Relaxed crystal structures

CaRhIn2 (Cmcm), relaxed in r2SCAN:
{"group": "Cmcm", "cell": {"a": 4.359, "b": 10.369, "c": 7.864}, "sites": [["Ca", "4c", 0, 0.0636, 0.25], ["Rh", "4c", 0, 0.784, 0.25], ["In", "8f", 0, 0.351, 0.0527]]}

CaPtZn2 (Cmcm), relaxed in r2SCAN:
{"group": "Cmcm", "cell": {"a": 4.244, "b": 10.079, "c": 7.048}, "sites": [["Ca", "4c", 0, 0.0723, 0.25], ["Pt", "4c", 0, 0.7854, 0.25], ["Zn", "8f", 0, 0.3578, 0.0588]]}

CaIrZn2 (Cmcm), relaxed in r2SCAN:
{"group": "Cmcm", "cell": {"a": 4.175, "b": 10.257, "c": 7.06}, "sites": [["Ca", "4c", 0, 0.0657, 0.25], ["Ir", "4c", 0, 0.7825, 0.25], ["Zn", "8f", 0, 0.3448, 0.0602]]}

CaIrCd2 (Cmcm), relaxed in r2SCAN:
{"group": "Cmcm", "cell": {"a": 4.33, "b": 10.044, "c": 8.02}, "sites": [["Ca", "4c", 0, 0.064, 0.25], ["Ir", "4c", 0, 0.7741, 0.25], ["Cd", "8f", 0, 0.3548, 0.0552]]}

CaAu2Zn (Cmcm), relaxed in r2SCAN:
{"group": "Cmcm", "cell": {"a": 4.158, "b": 10.416, "c": 7.287}, "sites": [["Ca", "4c", 0, 0.0616, 0.25], ["Zn", "4c", 0, 0.7718, 0.25], ["Au", "8f", 0, 0.365, 0.055]]}

CaPd2Cd (Cmcm), relaxed in r2SCAN:
{"group": "Cmcm", "cell": {"a": 4.321, "b": 11.188, "c": 6.714}, "sites": [["Ca", "4c", 0, 0.0708, 0.25], ["Cd", "4c", 0, 0.7843, 0.25], ["Pd", "8f", 0, 0.3827, 0.0487]]}

CaAu2Ga (Cmcm), relaxed in r2SCAN:
{"group": "Cmcm", "cell": {"a": 4.116, "b": 10.591, "c": 7.335}, "sites": [["Ca", "4c", 0, 0.0542, 0.25], ["Ga", "4c", 0, 0.7664, 0.25], ["Au", "8f", 0, 0.3645, 0.0553]]}

CaPtHg2 (Cmcm), relaxed in r2SCAN:
{"group": "Cmcm", "cell": {"a": 4.236, "b": 10.319, "c": 8.171}, "sites": [["Ca", "4c", 0, 0.0682, 0.25], ["Pt", "4c", 0, 0.7765, 0.25], ["Hg", "8f", 0, 0.3634, 0.0493]]}

CaPtAl2 (Cmcm), relaxed in r2SCAN:
{"group": "Cmcm", "cell": {"a": 4.185, "b": 10.525, "c": 7.255}, "sites": [["Ca", "4c", 0, 0.0573, 0.25], ["Pt", "4c", 0, 0.7819, 0.25], ["Al", "8f", 0, 0.3349, 0.0569]]}
